Relaxed structures from a DFT study of Al on N's site in a stack of orthorhombic Hf0.5Zr0.5O2 between TiN(111) electrodes

They can include metastable forms and reference structures, such as a clean host or a free molecule. Learned potentials proposed many of the starting structures, and made any amorphous part.

A periodic cell (AlHf36N59O144Ti80Zr36, net moment 2.2 μB), relaxed in r2SCAN:
356
Lattice="15.1531 0 0 0 10.5307 0 -2.4378 1.1262 24.9902" pbc="T T T"
Ti 1.097 2.754 0.033
Ti 10.145 2.772 0.014
Ti 4.088 2.85 0.011
Ti 1.086 8.031 0.03
Ti 4.09 8.119 0.007
Ti 2.67 0.18 0.071
Ti 2.659 5.439 0.067
N 7.183 1.096 1.049
N 10.207 6.31 0.983
N 1.107 1.028 1.125
N 10.241 1.029 1.078
N 13.248 1.044 1.079
N 4.147 1.09 1.119
N 2.596 3.685 1.128
N 5.639 3.733 1.071
N 8.682 3.706 1.055
N 11.714 3.672 1.052
N 14.735 3.677 1.076
N 1.115 6.298 1.121
N 13.231 6.304 1.055
N 4.141 6.353 1.114
N 7.164 6.356 1.061
N 8.684 8.948 1.067
N 11.733 8.927 1.083
N 14.749 8.946 1.109
N 2.599 8.952 1.135
N 5.648 8.991 1.086
Ti 10.207 4.599 2.239
Ti 8.678 7.203 2.227
Ti 8.681 1.944 2.267
Ti 11.744 1.93 2.263
Ti 14.726 1.921 2.302
Ti 2.624 1.953 2.326
Ti 5.645 1.963 2.261
Ti 13.236 4.54 2.283
Ti 1.106 4.576 2.313
Ti 4.138 4.588 2.311
Ti 7.177 4.561 2.252
Ti 2.616 7.217 2.319
Ti 5.65 7.229 2.255
Ti 11.717 7.186 2.261
Ti 14.747 7.17 2.308
Ti 1.097 9.834 2.307
Ti 7.176 9.837 2.26
Ti 10.2 9.843 2.285
Ti 13.244 9.8 2.292
Ti 4.156 9.852 2.314
N 5.66 0.208 3.508
N 8.695 0.186 3.5
N 11.721 0.18 3.518
N 14.74 0.183 3.545
N 4.137 2.822 3.544
N 7.17 2.828 3.491
N 10.2 2.812 3.498
N 13.228 2.824 3.52
N 11.724 5.439 3.501
N 14.724 5.438 3.549
N 5.654 5.464 3.505
N 8.694 5.452 3.483
N 4.135 8.081 3.537
N 7.181 8.089 3.496
N 10.207 8.072 3.497
N 13.22 8.087 3.524
N 2.62 0.178 3.553
N 1.108 2.809 3.553
N 2.615 5.444 3.558
N 1.094 8.078 3.555
Ti 7.185 1.046 4.707
Ti -0.363 3.664 4.698
Ti 8.687 3.698 4.719
Ti 11.635 3.663 4.683
Ti 7.174 6.319 4.696
Ti 10.202 6.347 4.742
Ti 13.2 6.417 4.683
Ti 8.702 8.953 4.727
Ti 1.109 1.061 4.801
Ti 4.132 1.055 4.781
Ti 10.212 1.074 4.757
Ti 13.202 1.089 4.761
Ti 2.636 3.694 4.818
Ti 5.649 3.691 4.75
Ti 1.105 6.307 4.797
Ti 4.128 6.321 4.791
Ti -0.431 8.961 4.785
Ti 2.64 8.958 4.795
Ti 5.66 8.961 4.75
Ti 11.695 8.973 4.78
N 8.693 1.931 5.921
N 5.699 1.957 5.934
N 7.191 4.595 5.878
N 5.663 7.216 5.925
N 8.682 7.185 5.92
N 11.675 7.155 5.934
N 4.161 9.822 5.947
N 10.191 9.837 5.924
N 7.178 9.88 5.906
N -0.423 1.935 5.959
N 2.638 1.919 5.986
N 11.718 1.969 5.951
N 1.099 4.585 5.978
N 4.148 4.554 5.992
N 10.243 4.6 5.95
N -0.448 7.198 5.957
N 2.622 7.181 5.975
N 1.106 9.848 5.975
N 13.172 9.872 5.987
Ti 7.227 2.88 7.016
Al 11.881 5.321 6.968
Ti 5.726 5.439 7.003
Ti 8.678 5.414 7.039
Ti 7.179 8.129 6.992
Ti 5.637 10.75 7.025
Ti 1.079 2.826 7.104
Ti 4.21 2.803 7.139
Ti 10.217 2.798 7.077
Ti 13.274 2.842 7.079
Ti 2.636 5.414 7.146
Ti -0.435 5.452 7.129
Ti 1.081 8.081 7.09
Ti 4.186 8.104 7.105
Ti 10.177 8.094 7.102
Ti 13.186 8.092 7.107
Ti -0.468 10.719 7.098
Ti 2.684 10.678 7.12
Ti 8.693 10.701 7.052
Ti 11.632 10.777 7.075
O 7.145 6.373 8.15
O 5.79 9.016 8.133
O 5.835 3.702 8.193
O 1.212 1.142 8.314
O -0.523 9.032 8.259
O -0.574 3.589 8.391
O 8.694 3.629 8.419
O 1.101 6.375 8.351
O 8.649 8.872 8.427
O 4.238 0.935 8.48
O 9.891 1.07 8.498
O 9.822 6.367 8.616
Ti 11.792 7.069 9.215
Zr 2.674 2.274 9.551
Zr 10.391 4.438 9.585
Zr 0.778 4.655 9.591
Zr -0.584 7.361 9.596
Zr 2.582 7.549 9.607
Zr 10.412 9.782 9.556
Zr 0.837 10.026 9.595
Zr 8.075 1.85 9.733
Zr 13.114 1.684 9.813
Zr 8.06 7.123 9.804
Zr 4.795 9.656 9.793
Zr 4.934 4.424 9.861
O 6.649 0.599 10.614
O 11.748 3.165 10.602
O 6.646 3.176 10.731
O 6.625 5.848 10.701
O 11.614 8.437 10.729
O 6.551 8.46 10.714
O 11.707 0.531 10.803
O 11.651 5.755 10.818
O 1.81 0.73 11.033
O 1.398 3.248 11.024
O -0.802 10.766 11.016
O 9.156 0.507 11.09
O 9.218 3.136 11.096
O 9.127 5.765 11.103
O 1.845 5.967 11.061
O 1.235 8.532 11.097
O 4.017 2.886 11.151
O -0.655 5.494 11.216
O 9.111 8.359 11.206
O 3.915 8.131 11.261
O 14.024 2.763 11.423
O 13.954 7.975 11.613
O 4.386 10.666 11.623
O 4.416 5.379 11.692
Hf 7.717 9.739 11.944
Hf 5.525 1.785 12.014
Hf 10.59 1.829 12.031
Hf 7.741 4.473 11.982
Hf 12.933 4.453 11.966
Hf 5.489 7.078 12.042
Hf 12.892 9.619 12.022
Hf 10.597 7.079 12.068
Hf 0.47 1.78 12.22
Hf 2.709 4.424 12.209
Hf 2.69 9.675 12.195
Hf 0.493 6.994 12.338
O 6.892 0.658 13.249
O 11.518 3.275 13.234
O 11.903 0.621 13.291
O 6.459 3.281 13.268
O 6.894 5.926 13.274
O 11.931 5.893 13.307
O 11.494 8.535 13.303
O 6.456 8.557 13.265
O 1.432 3.131 13.501
O 1.752 11.039 13.506
O 1.776 5.747 13.554
O 1.448 8.412 13.563
O 8.856 3.983 13.744
O 9.534 1.361 13.778
O -1.263 3.969 13.85
O 9.537 6.61 13.821
O 8.83 9.268 13.775
O -0.612 1.269 13.928
O 4.528 1.392 13.91
O -1.28 9.251 13.911
O 3.782 3.928 13.961
O 4.535 6.67 13.954
O 3.782 9.211 13.96
O -0.575 6.538 14.067
Zr 7.843 2.229 14.564
Zr 12.882 2.209 14.58
Zr 10.527 4.833 14.575
Zr 5.462 4.857 14.566
Zr 7.843 7.504 14.564
Zr 12.89 7.482 14.62
Zr 5.455 10.122 14.564
Zr 10.509 10.104 14.577
Zr 2.84 2.146 14.75
Zr 0.364 4.75 14.803
Zr 2.844 7.42 14.787
Zr 0.389 10.044 14.778
O 6.489 3.48 15.848
O 6.868 0.835 15.854
O 11.887 0.838 15.881
O 11.52 3.459 15.852
O 6.878 6.095 15.861
O 11.893 6.093 15.887
O 6.478 8.742 15.854
O 11.511 8.731 15.876
O 1.762 0.848 16.028
O 1.444 3.464 16.058
O 1.769 6.113 16.055
O 1.426 8.742 16.08
O 8.877 2.808 16.342
O -1.216 2.809 16.381
O 4.445 5.427 16.371
O 9.513 5.413 16.378
O -1.244 8.057 16.444
O 8.868 8.07 16.355
O 4.439 10.696 16.366
O 9.496 10.695 16.371
O 3.833 2.803 16.471
O 3.832 8.077 16.49
O -0.621 10.699 16.517
O -0.607 5.412 16.556
Hf 5.512 1.886 17.106
Hf 10.52 1.886 17.123
Hf 7.839 4.515 17.124
Hf 5.517 7.148 17.105
Hf 10.523 7.154 17.119
Hf 7.829 9.787 17.123
Hf 2.809 4.536 17.233
Hf 12.852 4.505 17.163
Hf 2.807 9.804 17.239
Hf 12.852 9.778 17.166
Hf 0.413 1.892 17.267
Hf 0.414 7.156 17.283
O 6.503 3.23 18.403
O 11.501 3.263 18.421
O 6.838 5.874 18.428
O 11.863 5.896 18.439
O 6.487 8.502 18.423
O 11.496 8.525 18.429
O 6.831 11.14 18.439
O 11.852 11.159 18.446
O 1.754 5.812 18.548
O 1.747 11.085 18.531
O 1.433 3.186 18.602
O 1.436 8.451 18.615
O 4.443 1.342 18.794
O 4.444 6.611 18.785
O 9.475 1.382 18.874
O -1.275 3.976 18.92
O 3.829 3.953 18.937
O 8.835 3.991 18.924
O 9.477 6.632 18.863
O -1.276 9.253 18.926
O 8.831 9.264 18.893
O -0.624 1.35 19.016
O -0.616 6.617 19.039
O 3.822 9.229 18.951
Zr 7.835 2.219 19.733
Zr 12.86 2.243 19.716
Zr 5.456 4.867 19.665
Zr 10.478 4.89 19.687
Zr 7.839 7.472 19.7
Zr 12.855 7.514 19.714
Zr 5.444 10.145 19.686
Zr 10.465 10.146 19.698
Zr 2.876 2.157 19.776
Zr 0.375 4.808 19.794
Zr 2.89 7.419 19.782
Zr 0.379 10.073 19.789
O 1.695 0.95 21.044
O 6.425 3.542 20.996
O 11.407 3.539 21.049
O 11.432 8.814 21.05
O 4.199 5.767 21.116
O 6.764 6.146 21.095
O 1.703 6.215 21.062
O 11.877 6.169 21.058
O 6.418 8.784 21.065
O 4.182 11.033 21.133
O 6.734 11.425 21.098
O 11.897 11.439 21.081
O 1.401 3.591 21.245
O 1.39 8.854 21.249
O 8.912 8.197 21.333
O -1.272 2.971 21.408
O 3.857 3.08 21.436
O 9.396 5.616 21.372
O -1.266 8.234 21.409
O 3.851 8.329 21.448
O 9.411 10.908 21.357
O 8.839 2.92 21.469
O -0.718 5.515 21.498
O -0.707 10.784 21.493
Hf 7.886 9.8 22.116
Hf 0.275 1.939 22.174
Hf 5.33 2 22.213
Hf 7.871 4.609 22.162
Hf 2.839 4.735 22.229
Hf 0.268 7.191 22.184
Hf 5.346 7.224 22.212
Hf 2.823 9.967 22.216
Hf 10.48 2.006 22.255
Hf 12.786 4.636 22.266
Hf 10.463 7.256 22.263
Hf 12.807 9.886 22.25
O 12.201 3.042 23.618
O 4.617 5.697 23.612
O 11.067 5.655 23.584
O 12.22 8.309 23.619
O 10.969 10.946 23.615
O 4.742 11.068 23.645
O 6.35 3.066 23.655
O 1.63 5.764 23.666
O 1.634 11.036 23.655
O 0.203 3.065 23.845
O 0.209 8.338 23.848
O 7.767 11.007 23.761
Ti 12.322 1.314 24.948
Ti 10.77 3.939 24.899
Ti 4.72 4.022 24.906
Ti 9.315 6.513 24.904
Ti 6.187 6.586 24.93
Ti 12.335 6.581 24.939
Ti 10.835 9.224 24.918
Ti 4.688 9.299 24.915
Ti 9.326 1.226 24.973
Ti 3.209 1.318 24.975
Ti 6.301 1.274 24.982
Ti 3.223 6.606 24.957
Ti 7.787 9.223 24.984

A periodic cell (AlHf36N59O144Ti80Zr36, net moment 2.7 μB), relaxed in r2SCAN:
356
Lattice="15.1531 0 0 0 10.5307 0 -2.4378 1.1262 24.9902" pbc="T T T"
Ti 1.053 2.739 0.034
Ti 4.041 2.837 0.01
Ti 10.109 2.766 0.007
Ti 1.043 8.012 0.033
Ti 4.056 8.105 0.005
Ti 2.621 0.167 0.078
Ti 2.614 5.427 0.07
N 7.132 1.078 1.043
N 8.642 3.69 1.046
N 11.676 3.665 1.045
N 10.168 6.295 0.979
N 13.193 6.296 1.046
N 1.063 1.017 1.135
N 10.196 1.013 1.067
N 13.204 1.047 1.077
N 4.104 1.075 1.119
N 2.549 3.669 1.129
N 5.596 3.721 1.07
N 14.694 3.666 1.083
N 1.069 6.28 1.129
N 4.094 6.336 1.119
N 7.117 6.341 1.052
N 2.554 8.931 1.133
N 8.638 8.936 1.062
N 11.691 8.915 1.072
N 14.708 8.935 1.108
N 5.602 8.976 1.092
Ti 10.162 4.581 2.233
Ti 8.631 7.182 2.224
Ti 11.685 7.177 2.244
Ti 7.127 9.822 2.25
Ti 2.576 1.944 2.328
Ti 5.601 1.942 2.257
Ti 8.645 1.926 2.262
Ti 11.671 1.917 2.263
Ti 14.691 1.913 2.303
Ti 13.186 4.536 2.261
Ti 1.065 4.558 2.327
Ti 4.095 4.568 2.312
Ti 7.142 4.555 2.256
Ti 2.571 7.196 2.326
Ti 5.603 7.212 2.256
Ti 14.705 7.175 2.305
Ti 1.055 9.823 2.309
Ti 4.111 9.833 2.311
Ti 10.155 9.83 2.285
Ti 13.2 9.789 2.279
N 5.617 0.186 3.505
N 8.652 0.166 3.496
N 11.678 0.167 3.512
N 14.692 0.171 3.548
N 4.09 2.81 3.544
N 7.123 2.806 3.487
N 10.163 2.81 3.501
N 13.184 2.803 3.517
N 5.617 5.448 3.507
N 8.664 5.435 3.472
N 11.664 5.423 3.484
N 14.694 5.427 3.542
N 4.09 8.062 3.539
N 7.139 8.066 3.49
N 10.163 8.065 3.477
N 13.18 8.065 3.523
N 2.57 0.161 3.554
N 1.057 2.803 3.557
N 2.57 5.428 3.571
N 1.053 8.061 3.561
Ti 7.159 1.037 4.692
Ti 10.172 1.079 4.746
Ti 8.621 3.649 4.652
Ti 11.724 3.647 4.691
Ti 5.603 3.665 4.742
Ti 7.164 6.289 4.7
Ti 13.166 6.315 4.719
Ti 10.171 6.393 4.683
Ti 5.622 8.926 4.748
Ti 8.661 8.919 4.732
Ti 4.087 1.041 4.763
Ti 13.142 1.048 4.769
Ti 1.066 1.055 4.803
Ti -0.447 3.669 4.781
Ti 2.582 3.679 4.812
Ti 1.058 6.293 4.837
Ti 4.08 6.295 4.796
Ti 2.593 8.939 4.801
Ti -0.462 8.955 4.774
Ti 11.657 8.964 4.752
N 5.664 1.933 5.916
N 8.658 1.877 5.907
N 7.171 4.554 5.867
N 13.091 4.603 5.943
N 5.62 7.186 5.916
N 8.668 7.158 5.91
N 11.674 7.18 5.866
N 4.119 9.803 5.937
N 7.12 9.845 5.891
N 10.141 9.774 5.942
N -0.483 1.93 5.975
N 2.596 1.908 5.979
N 11.655 1.949 5.951
N 4.112 4.544 6.003
N 1.042 4.572 6.022
N -0.485 7.191 5.975
N 2.584 7.161 5.983
N 1.063 9.834 5.969
N 13.135 9.858 5.983
Ti 7.222 2.841 7.003
Ti 5.742 5.428 6.996
Al 11.532 5.352 7.021
Ti 7.148 8.072 7
Ti 5.579 10.744 7.005
Ti 1.058 2.808 7.12
Ti 4.175 2.782 7.107
Ti 13.165 2.857 7.062
Ti 8.653 5.343 7.073
Ti -0.607 5.411 7.115
Ti 10.165 7.951 7.136
Ti 1.075 8.092 7.119
Ti 4.143 8.085 7.116
Ti 13.155 8.09 7.066
Ti 8.62 10.615 7.058
Ti -0.5 10.721 7.084
Ti 2.639 10.664 7.111
Ti 11.559 10.741 7.08
Ti 10.148 2.623 7.166
Ti 2.611 5.401 7.172
O 5.736 9.012 8.092
O 5.797 3.648 8.168
O 7.102 6.302 8.163
O 1.164 1.136 8.331
O -0.539 9.045 8.251
O -0.622 3.539 8.413
O 8.642 3.583 8.435
O 1.021 6.338 8.415
O 8.441 9.05 8.406
O 4.227 0.961 8.453
O 9.907 0.954 8.46
Ti 11.985 6.848 9.23
O 10.215 7.651 9.151
Zr 2.698 2.251 9.524
Zr 10.428 4.355 9.53
Zr 0.678 4.628 9.626
Zr -0.596 7.401 9.598
Zr 2.599 7.536 9.615
Zr 10.403 9.685 9.644
Zr 0.855 10.005 9.603
Zr 8.125 1.842 9.715
Zr 8.183 7.183 9.685
Zr 13.138 1.714 9.843
Zr 4.829 9.635 9.799
Zr 5.076 4.479 9.858
O 6.69 0.628 10.623
O 11.79 3.115 10.665
O 6.703 3.204 10.711
O 6.674 5.862 10.705
O 6.555 8.493 10.692
O 11.753 0.516 10.785
O 11.705 5.693 10.82
O 11.734 8.463 10.828
O 1.839 0.742 11.023
O 1.494 3.275 11.002
O 9.207 5.755 10.977
O 1.85 5.957 11.045
O -0.775 10.814 11.022
O 4.087 2.944 11.068
O 9.242 3.107 11.134
O 1.33 8.567 11.138
O 9.215 11.007 11.072
O -1.015 2.841 11.34
O -0.633 5.531 11.266
O 3.954 8.157 11.259
O 9.094 8.358 11.354
O 4.415 5.435 11.636
O -1.093 8.038 11.634
O 4.41 10.714 11.592
Hf 7.818 4.512 11.945
Hf 7.722 9.75 11.949
Hf 5.563 1.821 11.997
Hf 10.624 1.815 12.037
Hf 12.959 4.447 11.993
Hf 5.552 7.099 12.014
Hf 10.636 7.093 12.03
Hf 12.941 9.642 12.062
Hf 0.517 1.799 12.211
Hf 2.753 4.456 12.213
Hf 2.745 9.702 12.211
Hf 0.545 7.018 12.344
O 6.918 0.69 13.245
O 6.505 3.313 13.243
O 11.934 0.627 13.299
O 11.56 3.271 13.252
O 6.939 5.949 13.26
O 11.969 5.904 13.304
O 11.522 8.537 13.336
O 6.482 8.577 13.259
O 1.474 3.153 13.489
O 1.791 11.064 13.506
O 1.827 5.764 13.556
O 1.488 8.431 13.588
O 8.896 4.006 13.743
O 9.566 1.369 13.785
O 9.573 6.617 13.79
O 8.831 9.308 13.847
O -0.585 1.277 13.891
O 4.558 1.41 13.893
O 3.836 3.939 13.931
O -1.218 3.966 13.852
O 4.572 6.678 13.934
O 3.827 9.23 13.966
O -1.249 9.261 13.958
O -0.532 6.553 14.073
Zr 7.878 2.253 14.546
Zr 12.916 2.209 14.598
Zr 10.565 4.847 14.572
Zr 5.517 4.879 14.55
Zr 7.89 7.519 14.551
Zr 12.921 7.488 14.632
Zr 5.503 10.143 14.565
Zr 10.538 10.103 14.592
Zr 2.88 2.164 14.746
Zr 0.401 4.769 14.805
Zr 2.895 7.431 14.792
Zr 0.434 10.057 14.784
O 6.907 0.85 15.846
O 6.524 3.493 15.838
O 11.921 0.846 15.891
O 11.558 3.47 15.859
O 6.915 6.104 15.851
O 11.928 6.1 15.892
O 11.545 8.738 15.895
O 6.509 8.75 15.851
O 1.799 0.866 16.026
O 1.485 3.481 16.054
O 1.805 6.129 16.056
O 1.46 8.76 16.096
O 8.911 2.817 16.337
O -1.177 2.815 16.384
O 4.476 5.445 16.351
O 9.549 5.425 16.372
O 8.9 8.07 16.363
O 4.474 10.714 16.359
O 9.539 10.7 16.396
O 3.874 2.821 16.461
O -1.214 8.058 16.468
O 3.871 8.092 16.492
O -0.587 10.713 16.515
O -0.57 5.418 16.559
Hf 5.552 1.899 17.099
Hf 10.551 1.897 17.127
Hf 7.877 4.524 17.115
Hf 5.558 7.156 17.097
Hf 10.558 7.164 17.123
Hf 7.864 9.792 17.115
Hf 12.887 4.512 17.169
Hf 2.85 4.552 17.23
Hf 2.848 9.817 17.241
Hf 12.89 9.784 17.175
Hf 0.449 1.902 17.272
Hf 0.449 7.167 17.29
O 6.538 3.241 18.399
O 11.538 3.269 18.424
O 6.872 5.883 18.419
O 11.898 5.902 18.443
O 6.519 8.51 18.42
O 11.528 8.532 18.437
O 6.867 11.15 18.428
O 1.782 11.092 18.531
O 11.888 11.165 18.456
O 1.469 3.194 18.602
O 1.788 5.817 18.55
O 1.469 8.456 18.628
O 4.475 1.347 18.782
O 4.475 6.611 18.773
O 9.512 1.395 18.88
O -1.241 3.977 18.925
O 3.865 3.955 18.933
O 8.868 3.999 18.918
O 9.512 6.638 18.863
O -1.243 9.26 18.938
O 8.858 9.271 18.895
O -0.588 1.355 19.021
O -0.581 6.62 19.048
O 3.856 9.229 18.95
Zr 7.871 2.227 19.729
Zr 12.889 2.242 19.722
Zr 5.491 4.874 19.658
Zr 10.511 4.894 19.686
Zr 7.874 7.478 19.694
Zr 12.884 7.516 19.716
Zr 5.481 10.15 19.671
Zr 10.494 10.152 19.698
Zr 2.91 2.16 19.772
Zr 0.408 4.812 19.795
Zr 2.928 7.42 19.783
Zr 0.416 10.077 19.795
O 1.732 0.953 21.044
O 6.45 3.546 21.001
O 11.432 3.538 21.044
O 11.458 8.815 21.044
O 4.229 5.769 21.104
O 1.738 6.216 21.065
O 6.791 6.152 21.083
O 11.907 6.17 21.067
O 6.44 8.788 21.063
O 4.209 11.03 21.115
O 6.757 11.428 21.081
O 11.922 11.437 21.096
O 1.421 3.591 21.251
O 8.939 8.2 21.332
O 1.41 8.858 21.266
O -1.252 2.967 21.416
O 3.88 3.083 21.442
O 9.422 5.623 21.36
O -1.244 8.231 21.416
O 9.426 10.915 21.351
O 8.863 2.929 21.467
O -0.689 5.515 21.503
O 3.87 8.332 21.458
O -0.677 10.789 21.497
Hf 7.908 9.802 22.111
Hf 0.311 1.942 22.173
Hf 5.351 1.984 22.192
Hf 7.899 4.625 22.152
Hf 2.867 4.747 22.236
Hf 0.299 7.191 22.186
Hf 5.372 7.223 22.206
Hf 12.839 9.877 22.242
Hf 2.853 9.975 22.229
Hf 10.499 2.01 22.261
Hf 12.812 4.628 22.262
Hf 10.491 7.262 22.268
O 12.178 3.03 23.615
O 11.048 5.646 23.584
O 4.559 5.681 23.605
O 12.191 8.3 23.61
O 10.923 10.947 23.626
O 1.593 11.03 23.647
O 4.684 11.068 23.633
O 6.29 3.044 23.671
O 1.6 5.751 23.662
O 7.713 11.001 23.753
O 0.161 3.047 23.85
O 0.171 8.321 23.854
Ti 10.736 3.928 24.895
Ti 4.678 4.011 24.919
Ti 9.265 6.505 24.886
Ti 6.148 6.576 24.914
Ti 12.297 6.56 24.949
Ti 10.795 9.213 24.915
Ti 4.635 9.281 24.917
Ti 9.292 1.218 24.968
Ti 3.156 1.296 24.971
Ti 6.255 1.271 24.983
Ti 12.282 1.291 24.952
Ti 3.174 6.591 24.957
Ti 7.738 9.214 24.973
